Relaxed surfaces of AlTi2Zn2 (I4/mmm)

Miller indices refer to the conventional cell with roughly a = 2.8 Å, c = 19.5 Å. A slab's termination, or an adsorbate's site, needn't be the most stable one. Unless it was free, the lattice is the bulk crystal's, which may come from another functional.

A (001) slab (4 Al, 8 Ti and 8 Zn atoms), relaxed in RPBE:
20
Lattice="4.0489 0 0 0 8.1005 0 0 0 22.6465" pbc="T T F"
Zn 0 0 7.434
Zn 2.024 2.025 7.434
Zn 0 4.05 7.434
Zn 2.024 6.075 7.434
Ti 2.024 0 9.324
Ti 0 2.025 9.324
Ti 2.024 4.05 9.324
Ti 0 6.075 9.324
Al 0 0 11.323
Al 2.024 2.025 11.323
Al 0 4.05 11.323
Al 2.024 6.075 11.323
Ti 2.024 0 13.323
Ti 0 2.025 13.323
Ti 2.024 4.05 13.323
Ti 0 6.075 13.323
Zn 0 0 15.213
Zn 2.024 2.025 15.213
Zn 0 4.05 15.213
Zn 2.024 6.075 15.213

A (001) slab with CO added as an adsorbate (8 Al, 1 C, 1 O, 16 Ti and 16 Zn atoms), relaxed in RPBE with the first 24 atoms held:
42
Lattice="8.0979 0 0 0 8.1005 0 0 0 22.6465" pbc="T T F"
Zn 0 0 6.184
Zn 4.049 0 6.184
Zn 2.024 2.025 6.184
Zn 6.073 2.025 6.184
Zn 0 4.05 6.184
Zn 4.049 4.05 6.184
Zn 2.024 6.075 6.184
Zn 6.073 6.075 6.184
Ti 2.024 0 8.074
Ti 6.073 0 8.074
Ti 0 2.025 8.074
Ti 4.049 2.025 8.074
Ti 2.024 4.05 8.074
Ti 6.073 4.05 8.074
Ti 0 6.075 8.074
Ti 4.049 6.075 8.074
Al 0 0 10.073
Al 4.049 0 10.073
Al 2.024 2.025 10.073
Al 6.073 2.025 10.073
Al 0 4.05 10.073
Al 4.049 4.05 10.073
Al 2.024 6.075 10.073
Al 6.073 6.075 10.073
Ti 2.015 0 12.059
Ti 6.082 0 12.058
Ti 0 2.016 12.059
Ti 4.049 2.013 12.081
Ti 2.013 4.05 12.081
Ti 6.085 4.05 12.081
Ti 0 6.084 12.058
Ti 4.049 6.087 12.081
Zn 4.049 0 13.958
Zn 2.028 2.029 13.96
Zn 6.07 2.029 13.96
Zn 0 4.051 13.958
Zn 4.049 4.05 13.968
Zn 2.028 6.072 13.96
Zn 6.07 6.072 13.96
Zn 0 0.001 14.083
C 8.092 0.005 16.099
O 8.085 0.011 17.255

A (001) slab with CO added as an adsorbate (8 Al, 1 C, 1 O, 16 Ti and 16 Zn atoms), relaxed in RPBE with the first 24 atoms held:
42
Lattice="8.0979 0 0 0 8.1005 0 0 0 22.6465" pbc="T T F"
Zn 0 0 6.184
Zn 4.049 0 6.184
Zn 2.024 2.025 6.184
Zn 6.073 2.025 6.184
Zn 0 4.05 6.184
Zn 4.049 4.05 6.184
Zn 2.024 6.075 6.184
Zn 6.073 6.075 6.184
Ti 2.024 0 8.074
Ti 6.073 0 8.074
Ti 0 2.025 8.074
Ti 4.049 2.025 8.074
Ti 2.024 4.05 8.074
Ti 6.073 4.05 8.074
Ti 0 6.075 8.074
Ti 4.049 6.075 8.074
Al 0 0 10.073
Al 4.049 0 10.073
Al 2.024 2.025 10.073
Al 6.073 2.025 10.073
Al 0 4.05 10.073
Al 4.049 4.05 10.073
Al 2.024 6.075 10.073
Al 6.073 6.075 10.073
Ti 2.019 4.056 11.993
Ti 0.005 6.07 11.993
Ti 4.045 2.029 12.1
Ti 0.019 2.05 12.102
Ti 6.099 4.07 12.102
Ti 4.023 6.056 12.102
Ti 2.005 8.075 12.102
Ti 6.078 8.096 12.1
Zn 4.054 0.004 13.99
Zn 2.031 2.032 13.967
Zn 6.069 2.021 13.99
Zn 4.042 4.045 13.967
Zn 6.08 6.081 13.967
Zn 8.092 8.093 13.967
Zn 8.095 4.048 14.077
Zn 2.027 6.078 14.077
C 1.012 5.063 15.838
O 1.012 5.063 17.006
